Relaxed point defects in BeZn2Se3 (Cc)

Each is one defect in a periodic cell, named by the atoms that it adds and removes. Nearby atoms may have rearranged, and its site needn't be the most stable one. Unless it was free, the lattice is the bulk crystal's, which may come from another functional.

One interstitial H atom (Be8HSe24Zn16, charge +1), loosely relaxed in r2SCAN:
49
Lattice="-5.5825 5.8422 6.3134 -5.5825 -5.8422 6.3134 7.8535 5.8422 6.3702" pbc="T T T"
Se -0.335 0.803 2.122
H 1.104 0.612 2.501
Be -1.232 -1.052 3.147
Se -1.173 -0.868 5.4
Se -4.528 4.961 5.382
Se 2.198 4.987 5.425
Se -4.555 -3.104 5.554
Se -4.37 0.963 5.559
Se -1.184 2.751 5.591
Zn -2.232 -2.91 6.256
Be -2.264 0.904 6.287
Zn 1.129 2.999 6.321
Zn 4.477 4.812 6.31
Zn -2.245 4.852 6.271
Se -2.293 0.84 8.559
Se 1.087 6.663 8.594
Se -2.242 -2.711 8.702
Se -5.456 -1.003 8.715
Se -5.663 3.046 8.709
Se 1.063 3.041 8.748
Se -2.102 4.808 8.734
Se 4.547 4.81 8.757
Zn -0.014 0.968 9.435
Zn -6.73 -2.889 9.504
Be -3.36 -0.916 9.483
Zn -6.683 0.961 9.462
Zn -3.366 2.838 9.489
Zn 3.365 2.812 9.491
Be 0.036 4.877 9.483
Zn 3.362 6.806 9.497
Zn 0.089 8.72 9.472
Zn -2.658 6.894 9.74
Se -0.022 4.977 11.757
Se -6.576 0.962 11.897
Se 0.079 0.958 11.871
Se -3.408 2.741 11.906
Se -0.049 8.582 11.906
Se -3.215 6.812 12.021
Be 2.193 0.893 12.505
Be -4.465 0.906 12.639
Zn -1.089 2.961 12.628
Zn -4.479 4.795 12.612
Zn 2.261 4.83 12.638
Zn 2.262 8.784 12.642
Be -1.07 6.743 12.698
Se -1.104 6.656 14.947
Se -1.163 3.038 15.064
Se -4.322 4.859 15.052
Be -2.207 4.89 15.791

One interstitial H atom (Be8HSe24Zn16, charge -1), loosely relaxed in r2SCAN:
49
Lattice="-5.5825 5.8422 6.3134 -5.5825 -5.8422 6.3134 7.8535 5.8422 6.3702" pbc="T T T"
Se -0.066 0.852 2.268
Be -1.163 -0.927 3.126
Se -1.175 -0.823 5.4
Se -4.417 0.98 5.537
Se -1.226 2.789 5.53
Se 2.128 4.984 5.522
Se -4.565 -3.041 5.552
Be -2.29 0.957 6.24
Zn -2.251 -2.845 6.265
Zn -2.262 4.865 6.293
Zn 4.459 4.873 6.282
Zn 1.06 2.954 6.373
Se -2.339 0.942 8.476
Se 1.069 6.634 8.583
Se -2.269 -2.804 8.694
Se -5.491 -0.991 8.719
Se -5.7 3.069 8.722
Se -2.155 4.875 8.741
Se 0.985 2.98 8.8
Se 4.582 4.849 8.77
Zn -6.722 -2.91 9.391
Zn -6.727 0.922 9.398
Zn -3.392 2.89 9.451
Zn 3.312 2.886 9.481
Be -0.027 4.865 9.463
Zn 3.344 6.81 9.475
Zn -3.371 6.862 9.471
Zn 0.023 8.661 9.464
Zn -0.141 0.766 9.587
Be -2.442 -0.865 9.8
H -1.145 -0.776 10.299
Se -10.136 -0.828 11.715
Se -0.075 5.007 11.737
Se -6.622 0.999 11.869
Se -3.43 2.763 11.886
Se -3.257 6.843 11.912
Se -0.06 8.602 11.917
Se 0.151 1.043 12.019
Be -4.512 0.93 12.632
Zn -4.468 4.854 12.619
Be -1.132 6.779 12.643
Be 2.262 0.967 12.688
Zn -1.119 3.004 12.659
Zn 2.187 4.862 12.715
Zn 2.25 8.818 12.657
Se -1.185 6.702 14.915
Se -4.316 4.811 15.045
Se -1.205 3.063 15.086
Be -2.232 4.917 15.8

One interstitial H atom (Be16HSe48Zn32, atomic moments summing to 0.6 μB), relaxed in r2SCAN:
97
Lattice="4.447 0 -12.6552 -13.436 0 -0.0568 -6.718 11.6845 -0.0284" pbc="T T T"
Se -9.532 0.851 -10.639
Se -12.396 6.707 -10.47
Se -2.304 0.839 -10.426
Se -5.661 6.682 -10.444
Se -5.593 3.132 -10.276
Se 0.961 3.103 -10.252
Se -8.853 4.838 -10.283
Se -2.143 4.898 -10.264
Se -9.058 8.868 -10.3
Se -2.338 8.936 -10.262
Se -5.61 10.643 -10.274
Se -12.146 10.653 -10.292
H -7.877 0.904 -9.953
Zn -10.176 2.933 -9.551
Zn -10.119 6.798 -9.556
Zn -13.459 8.729 -9.565
Be -10.053 10.72 -9.562
Be -3.506 10.714 -9.561
Zn -0.034 0.994 -9.514
Zn -3.299 2.893 -9.52
Be -6.722 4.913 -9.541
Be -0.044 4.95 -9.528
Zn -3.39 6.854 -9.525
Zn -6.775 8.654 -9.533
Zn -6.359 1.019 -9.387
Se -13.49 5.005 -7.305
Se -6.765 4.993 -7.269
Se -16.857 10.838 -7.338
Se -10.117 10.825 -7.28
Se 0.11 0.987 -7.076
Se -10.149 2.768 -7.127
Se -3.418 2.77 -7.084
Se -9.973 6.819 -7.115
Se -3.254 6.831 -7.086
Se -13.516 8.615 -7.135
Se -6.797 8.602 -7.098
Se -6.552 0.984 -6.993
Be -11.206 0.924 -6.409
Zn -7.831 2.975 -6.383
Zn -1.105 2.984 -6.356
Zn -11.212 4.846 -6.39
Zn -4.483 4.849 -6.363
Be -14.568 6.772 -6.413
Be -7.85 6.763 -6.38
Zn -11.2 8.809 -6.396
Zn -4.481 8.819 -6.367
Zn -14.575 10.69 -6.417
Zn -7.84 10.689 -6.381
Be -4.444 0.92 -6.322
Se -11.252 0.85 -4.129
Se -4.539 0.848 -4.072
Se -14.613 6.695 -4.139
Se -7.894 6.692 -4.106
Se -11.28 8.911 -3.961
Se -14.459 10.699 -3.973
Se -7.921 3.074 -3.946
Se -1.188 3.081 -3.925
Se -11.094 4.857 -3.95
Se -4.373 4.858 -3.921
Se -4.56 8.914 -3.933
Se -7.723 10.691 -3.945
Zn -2.256 0.992 -3.252
Zn -8.976 0.993 -3.22
Zn -12.317 2.869 -3.224
Zn -5.608 2.878 -3.199
Be -8.97 4.917 -3.223
Be -2.248 4.918 -3.197
Zn -12.337 6.833 -3.232
Zn -5.616 6.835 -3.202
Zn -15.684 8.714 -3.248
Zn -8.966 8.715 -3.22
Be -12.336 10.749 -3.239
Be -5.604 10.757 -3.21
Se -15.734 4.99 -0.976
Se -9.023 4.988 -0.95
Se -19.104 10.834 -0.989
Se -12.394 10.824 -0.966
Se -8.851 0.98 -0.779
Se -2.206 0.983 -0.84
Se -12.404 2.757 -0.787
Se -5.694 2.776 -0.769
Se -12.209 6.819 -0.794
Se -5.49 6.827 -0.765
Se -15.768 8.619 -0.816
Se -9.038 8.616 -0.786
Be -13.538 0.918 -0.168
Zn -10.081 2.958 -0.052
Zn -13.453 4.844 -0.072
Be -16.803 6.771 -0.092
Be -10.085 6.768 -0.067
Zn -13.451 8.799 -0.08
Zn -16.819 10.703 -0.074
Zn -10.115 10.689 -0.064
Be -6.728 0.924 -0.048
Zn -3.379 2.973 -0.032
Zn -6.743 4.857 -0.049
Zn -6.724 8.806 -0.04
